Relaxed structures: Fm-3m YSb(100) on Immm RbO(001)

4 cells of YSb(100) on 3 of RbO(001), with [001] along [010]; the film is strained by +0.3% and −3.9% in the plane and +0.6% along its normal. The learned potential PET-MAD placed the film on the substrate, for up to three pairs of terminations. DFT then relaxed up to 6 Å on each side of the interface, with the rest of the substrate held and the rest of the film rigid, and the same atoms of each slab alone.

The interface (36 O, 36 Rb, 16 Sb and 16 Y atoms), relaxed in r2SCAN+rVV10:
104
Lattice="0 5.951 0 -12.4201 0 0 0 0 48" pbc="T T F"
Rb -8.29 5.941 7.184
Rb -4.15 5.941 7.184
Rb -0.01 5.941 7.184
O -10.358 0.753 8.761
O -6.218 0.753 8.761
O -2.078 0.753 8.761
O -10.36 5.193 8.765
O -6.22 5.193 8.765
O -2.079 5.193 8.765
Rb -10.351 2.973 10.384
Rb -6.211 2.973 10.384
Rb -2.071 2.973 10.384
Rb -8.285 0 10.493
Rb -4.145 0 10.493
Rb -0.005 0 10.493
O -8.284 2.219 12.188
O -4.144 2.219 12.188
O -0.004 2.219 12.188
O -8.281 3.724 12.186
O -4.141 3.724 12.186
O -0.001 3.724 12.186
Rb -10.35 2.975 13.896
Rb -6.21 2.975 13.896
Rb -2.07 2.975 13.896
Rb -8.28 0 13.96
Rb -4.14 0 13.96
Rb 0 0 13.96
O -10.35 0.758 15.685
O -6.21 0.758 15.685
O -2.07 0.758 15.685
O -10.35 5.193 15.685
O -6.21 5.193 15.685
O -2.07 5.193 15.685
Rb -8.28 0 17.409
Rb -4.14 0 17.409
Rb 0 0 17.409
Rb -10.35 2.975 17.473
Rb -6.21 2.975 17.473
Rb -2.07 2.975 17.473
O -8.28 2.218 19.197
O -4.14 2.218 19.197
O 0 2.218 19.197
O -8.28 3.733 19.197
O -4.14 3.733 19.197
O 0 3.733 19.197
Rb -10.35 2.975 20.921
Rb -6.21 2.975 20.921
Rb -2.07 2.975 20.921
Rb -8.28 0 20.985
Rb -4.14 0 20.985
Rb 0 0 20.985
O -6.208 0.747 22.686
O -2.064 0.749 22.683
O -10.348 0.75 22.685
O -10.348 5.214 22.69
O -6.208 5.21 22.688
O -2.064 5.213 22.687
Rb -10.33 2.986 24.362
Rb -6.189 2.978 24.355
Rb -2.032 2.984 24.358
Rb -12.412 0.015 24.542
Rb -8.277 0.013 24.539
Rb -4.128 0.01 24.532
O -4.102 3.721 26.031
O -12.39 2.26 26.062
O -8.263 2.257 26.066
O -4.103 2.252 26.058
O -12.392 3.731 26.073
O -8.262 3.726 26.05
Rb -10.337 3.011 27.738
Rb -6.173 3.021 27.694
Rb -2.034 3.006 27.73
Sb -0.27 2.078 31.216
Sb -9.585 5.032 31.207
Sb -3.385 5.027 31.18
Sb -6.489 2.067 31.293
Y -9.585 2.054 31.615
Y -3.384 2.05 31.6
Y -6.487 5.047 31.591
Y -0.273 5.054 31.559
Y -6.484 2.067 34.493
Y -0.275 2.07 34.474
Y -9.592 5.039 34.48
Y -3.378 5.038 34.474
Sb -9.592 2.064 34.581
Sb -3.377 2.063 34.572
Sb -6.484 5.043 34.572
Sb -0.276 5.046 34.554
Sb -6.486 2.065 37.579
Sb -0.276 2.065 37.579
Sb -9.591 5.04 37.579
Sb -3.381 5.04 37.579
Y -9.59 2.062 37.668
Y -3.38 2.062 37.668
Y -6.485 5.038 37.668
Y -0.275 5.038 37.668
Y -6.489 2.064 40.577
Y -0.279 2.064 40.577
Y -9.594 5.039 40.577
Y -3.384 5.039 40.577
Sb -9.592 2.065 40.86
Sb -3.382 2.065 40.86
Sb -6.487 5.04 40.86
Sb -0.277 5.04 40.86

The strained slab of Fm-3m YSb(100) alone (16 Sb and 16 Y atoms), relaxed in r2SCAN+rVV10:
32
Lattice="0 5.951 0 -12.4201 0 0 0 0 23.04" pbc="T T F"
Sb -6.489 2.07 6.74
Sb -0.279 2.07 6.74
Sb -9.595 5.045 6.741
Sb -3.385 5.046 6.74
Y -9.594 2.07 6.993
Y -3.384 2.07 6.993
Y -6.49 5.046 6.993
Y -0.28 5.046 6.993
Y -6.49 2.07 9.919
Y -0.28 2.07 9.919
Y -9.595 5.045 9.919
Y -3.385 5.045 9.918
Sb -9.595 2.07 10.012
Sb -3.385 2.07 10.012
Sb -6.489 5.045 10.012
Sb -0.279 5.045 10.012
Sb -6.491 2.07 13.024
Sb -0.281 2.07 13.024
Sb -9.596 5.046 13.024
Sb -3.386 5.046 13.024
Y -9.595 2.068 13.114
Y -3.385 2.068 13.114
Y -6.49 5.043 13.114
Y -0.28 5.043 13.114
Y -6.494 2.069 16.022
Y -0.284 2.069 16.022
Y -9.599 5.045 16.022
Y -3.389 5.045 16.022
Sb -9.597 2.07 16.305
Sb -3.387 2.07 16.305
Sb -6.492 5.046 16.305
Sb -0.282 5.046 16.305
